Relaxed point defects in AlFe2V (F-43m)

Each is one defect in a periodic cell, named by the atoms that it adds and removes. Nearby atoms may have rearranged, and its site needn't be the most stable one. Unless it was free, the lattice is the bulk crystal's, which may come from another functional.

One Al vacancy (Al15Fe32V16, net moment 56.4 μB), relaxed in r2SCAN:
63
Lattice="-5.8996 5.8996 -5.8996 5.8996 5.8996 -5.8996 5.8996 -5.8996 -5.8996" pbc="T T T"
V 4.392 4.392 -13.298
Al 2.822 2.822 -11.974
Fe 5.9 2.95 -11.799
Fe 2.95 5.9 -11.799
Fe 4.383 4.383 -10.42
Fe 1.5 1.5 -10.299
V 4.401 1.507 -10.292
Fe 7.279 1.516 -10.283
V 1.507 4.401 -10.292
Fe 1.516 7.279 -10.283
Al 2.822 -0.175 -8.977
Al 8.977 0.175 -8.977
Al -0.175 2.822 -8.977
Al 0.175 8.977 -8.977
Fe 5.9 0 -8.849
Fe 2.992 2.992 -8.807
Fe 0 5.9 -8.849
Fe 0 0 -8.669
Al 5.725 3.078 -8.722
Al 3.078 5.725 -8.722
V 4.392 -1.499 -7.407
Fe 7.416 -1.38 -7.416
Fe 4.383 1.38 -7.416
V 1.507 1.507 -7.398
V 7.407 1.499 -7.407
V -1.499 4.392 -7.407
Fe 1.38 4.383 -7.416
Fe -1.38 7.416 -7.416
V 1.499 7.407 -7.407
Fe 1.516 -1.516 -7.279
Fe -1.516 1.516 -7.279
V 4.943 4.943 -6.857
Al 3.078 3.078 -6.074
Fe 5.9 -2.77 -5.9
Al 0 0 -5.9
Fe 2.95 0 -5.9
Al 5.9 0 -5.9
Fe 5.9 2.77 -5.9
Fe 0 2.95 -5.9
Fe -2.77 5.9 -5.9
Al 0 5.9 -5.9
Fe 2.77 5.9 -5.9
Al 3.078 -3.078 -5.725
Al -3.078 3.078 -5.725
V 4.943 -4.943 -4.943
V -4.943 4.943 -4.943
Fe 1.516 1.516 -4.52
V 1.507 -1.507 -4.401
Fe 4.383 -1.38 -4.383
V -1.507 1.507 -4.401
V 4.392 1.499 -4.392
Fe -1.38 4.383 -4.383
V 1.499 4.392 -4.392
Fe 4.4 4.4 -4.4
Fe 0 0 -3.13
Fe 2.992 -2.992 -2.992
Fe -2.992 2.992 -2.992
Fe 2.908 2.908 -2.908
Al 2.822 0.175 -2.822
Al 0.175 2.822 -2.822
Fe 1.5 -1.5 -1.5
Fe -1.5 1.5 -1.5
V 0.957 0.957 -0.957
